Relaxed structures: Fm-3m Ag(110) on P21/c Pt5Se4(001)

8 cells of Ag(110) on 3 of Pt5Se4(001), with [001] along [1-10]; the film is strained by −1.0% and −1.7% in the plane and +1.4% along its normal. The learned potential PET-MAD placed the film on the substrate, for up to three pairs of terminations. DFT then relaxed up to 6 Å on each side of the interface, with the rest of the substrate held and the rest of the film rigid, and the same atoms of each slab alone.

The interface (Ag64Pt45Se36), relaxed in r2SCAN+rVV10:
145
Lattice="4.6365 6.6025 0 -9.2729 6.6025 0 0 0 40.32" pbc="T T F"
Pt -3.874 4.37 6.859
Pt 0.763 4.37 6.859
Se -7.114 6.333 6.861
Se -2.478 6.333 6.861
Se 2.159 6.333 6.861
Pt -3.874 10.973 6.859
Se -0.639 2.389 6.956
Se -5.275 8.992 6.956
Se -0.639 8.992 6.956
Pt -5.467 5.492 8.541
Pt -0.831 5.492 8.541
Pt 3.806 5.492 8.541
Pt -8.5 7.694 8.506
Pt -3.863 7.694 8.506
Pt 0.773 7.694 8.506
Pt -2.272 3.248 8.578
Pt -6.908 9.85 8.578
Pt -2.272 9.85 8.578
Se -4.024 4.181 10.092
Se 0.612 4.181 10.092
Se -6.805 6.825 10.092
Se -2.169 6.825 10.092
Se 2.468 6.825 10.092
Se -4.024 10.784 10.092
Pt -0.752 2.177 10.417
Pt -5.389 8.779 10.417
Pt -0.752 8.779 10.417
Pt -3.074 5.485 12.103
Pt 1.563 5.485 12.103
Pt -3.074 12.088 12.103
Se 0.176 0.87 12.414
Se -4.46 7.473 12.414
Se 0.176 7.473 12.414
Se -1.693 3.504 12.48
Se -6.33 10.106 12.48
Se -1.693 10.106 12.48
Pt -3.096 2.211 14.021
Pt 1.541 2.211 14.021
Pt -4.636 4.396 13.998
Pt 0 4.396 13.998
Pt -6.177 6.58 13.976
Pt -1.541 6.58 13.976
Pt 3.096 6.58 13.976
Pt -3.096 8.814 14.021
Pt -4.636 10.998 13.998
Se -2.943 5.288 15.516
Se 1.693 5.288 15.516
Se -2.943 11.89 15.516
Se -0.176 1.319 15.583
Se -4.813 7.922 15.583
Se -0.176 7.922 15.583
Pt -1.563 3.307 15.893
Pt -6.199 9.909 15.893
Pt -1.563 9.909 15.893
Pt -8.512 6.631 17.607
Pt -3.901 6.619 17.561
Pt 0.763 6.622 17.577
Se -2.512 2.022 17.938
Se -0.62 4.618 17.9
Se -7.136 8.616 17.897
Se -2.479 8.581 17.888
Se -5.244 11.228 17.906
Se -5.272 4.618 17.955
Pt -2.354 5.518 19.382
Pt 2.312 5.519 19.421
Pt -5.426 7.722 19.436
Pt -0.77 7.698 19.45
Pt -3.805 9.936 19.441
Pt -0.79 1.116 19.49
Pt 0.798 3.34 19.478
Pt -6.963 5.539 19.489
Pt -3.863 3.341 19.561
Se 0.639 6.373 21.006
Se -3.971 6.46 20.991
Se -8.615 6.468 21.054
Se -6.758 9.118 21.13
Se -2.142 9.056 21.138
Se -2.166 2.44 21.197
Pt -0.796 4.446 21.192
Pt -5.335 11.044 21.198
Pt -5.386 4.468 21.395
Ag -3.029 5.17 23.234
Ag -3.18 10.429 23.234
Ag -5.474 6.866 23.311
Ag 1.597 7.099 23.379
Ag -7.808 8.5 23.432
Ag -0.739 8.703 23.389
Ag -5.442 12.052 23.621
Ag -0.77 3.552 23.654
Ag -5.422 4.506 24.728
Ag -0.794 6.177 24.695
Ag -3.115 7.787 24.652
Ag -5.412 9.414 24.689
Ag 1.538 4.503 24.817
Ag -3.142 2.855 24.903
Ag -7.704 6.131 24.892
Ag -0.789 1.19 24.985
Ag -3.088 5.354 26.215
Ag -5.39 6.999 26.23
Ag -3.123 10.234 26.21
Ag 1.502 6.951 26.274
Ag -7.72 8.646 26.284
Ag -0.82 8.603 26.252
Ag -0.782 3.704 26.385
Ag -5.425 11.889 26.371
Ag -5.425 4.5 27.687
Ag -0.795 6.167 27.743
Ag -3.107 7.796 27.72
Ag -5.419 9.43 27.739
Ag -0.792 1.193 27.799
Ag -3.126 2.85 27.761
Ag 1.533 4.499 27.774
Ag -7.721 6.146 27.757
Ag -0.788 3.672 29.217
Ag -3.107 5.322 29.217
Ag -5.425 6.973 29.217
Ag 1.53 6.973 29.217
Ag -7.743 8.624 29.217
Ag -0.788 8.624 29.217
Ag -3.107 10.274 29.217
Ag -5.425 11.925 29.217
Ag -0.789 1.194 30.665
Ag -3.107 2.844 30.665
Ag -5.426 4.495 30.665
Ag 1.529 4.495 30.665
Ag -7.744 6.146 30.665
Ag -0.789 6.145 30.665
Ag -3.107 7.796 30.665
Ag -5.426 9.447 30.665
Ag -0.789 3.668 32.17
Ag -3.108 5.319 32.17
Ag -5.426 6.97 32.17
Ag 1.529 6.97 32.17
Ag -7.744 8.62 32.17
Ag -0.789 8.62 32.17
Ag -3.108 10.271 32.17
Ag -5.426 11.921 32.17
Ag -0.792 1.191 33.529
Ag -3.11 2.842 33.529
Ag -5.428 4.493 33.529
Ag 1.526 4.492 33.529
Ag -7.747 6.143 33.529
Ag -0.792 6.143 33.529
Ag -3.11 7.794 33.529
Ag -5.428 9.444 33.529

The strained slab of Fm-3m Ag(110) alone (Ag64), relaxed in r2SCAN+rVV10:
64
Lattice="4.6365 6.6025 0 -9.2729 6.6025 0 0 0 24" pbc="T T F"
Ag -5.432 11.939 6.948
Ag -0.802 3.677 6.956
Ag -3.121 5.326 6.957
Ag -5.437 6.979 6.959
Ag 1.525 6.989 6.953
Ag -7.758 8.625 6.956
Ag -0.792 8.643 6.956
Ag -3.113 10.288 6.959
Ag -0.797 1.205 8.319
Ag -3.113 2.857 8.324
Ag -5.433 4.508 8.326
Ag 1.525 4.507 8.303
Ag -7.754 6.154 8.32
Ag -0.793 6.158 8.306
Ag -3.112 7.807 8.31
Ag -5.434 9.457 8.311
Ag -0.79 3.685 9.826
Ag -3.109 5.336 9.828
Ag -5.427 6.987 9.83
Ag 1.525 6.978 9.829
Ag -7.749 8.634 9.827
Ag -0.794 8.628 9.828
Ag -3.112 10.279 9.828
Ag -5.43 11.932 9.825
Ag -0.792 1.207 11.271
Ag -3.11 2.856 11.27
Ag -5.428 4.506 11.273
Ag 1.526 4.507 11.271
Ag -7.747 6.156 11.27
Ag -0.792 6.156 11.272
Ag -3.11 7.808 11.272
Ag -5.427 9.46 11.271
Ag -0.791 3.679 12.741
Ag -3.109 5.33 12.741
Ag -5.427 6.98 12.741
Ag 1.527 6.98 12.741
Ag -7.746 8.631 12.741
Ag -0.791 8.631 12.741
Ag -3.109 10.282 12.741
Ag -5.427 11.932 12.741
Ag -0.792 1.201 14.189
Ag -3.11 2.852 14.189
Ag -5.428 4.502 14.189
Ag 1.527 4.502 14.189
Ag -7.746 6.153 14.189
Ag -0.792 6.153 14.189
Ag -3.11 7.803 14.189
Ag -5.428 9.454 14.189
Ag -0.792 3.676 15.694
Ag -3.11 5.326 15.694
Ag -5.428 6.977 15.694
Ag 1.526 6.977 15.694
Ag -7.747 8.627 15.694
Ag -0.792 8.627 15.694
Ag -3.11 10.278 15.694
Ag -5.428 11.929 15.694
Ag -0.794 1.198 17.052
Ag -3.113 2.849 17.052
Ag -5.431 4.5 17.052
Ag 1.524 4.5 17.052
Ag -7.749 6.15 17.052
Ag -0.794 6.15 17.052
Ag -3.113 7.801 17.052
Ag -5.431 9.452 17.052
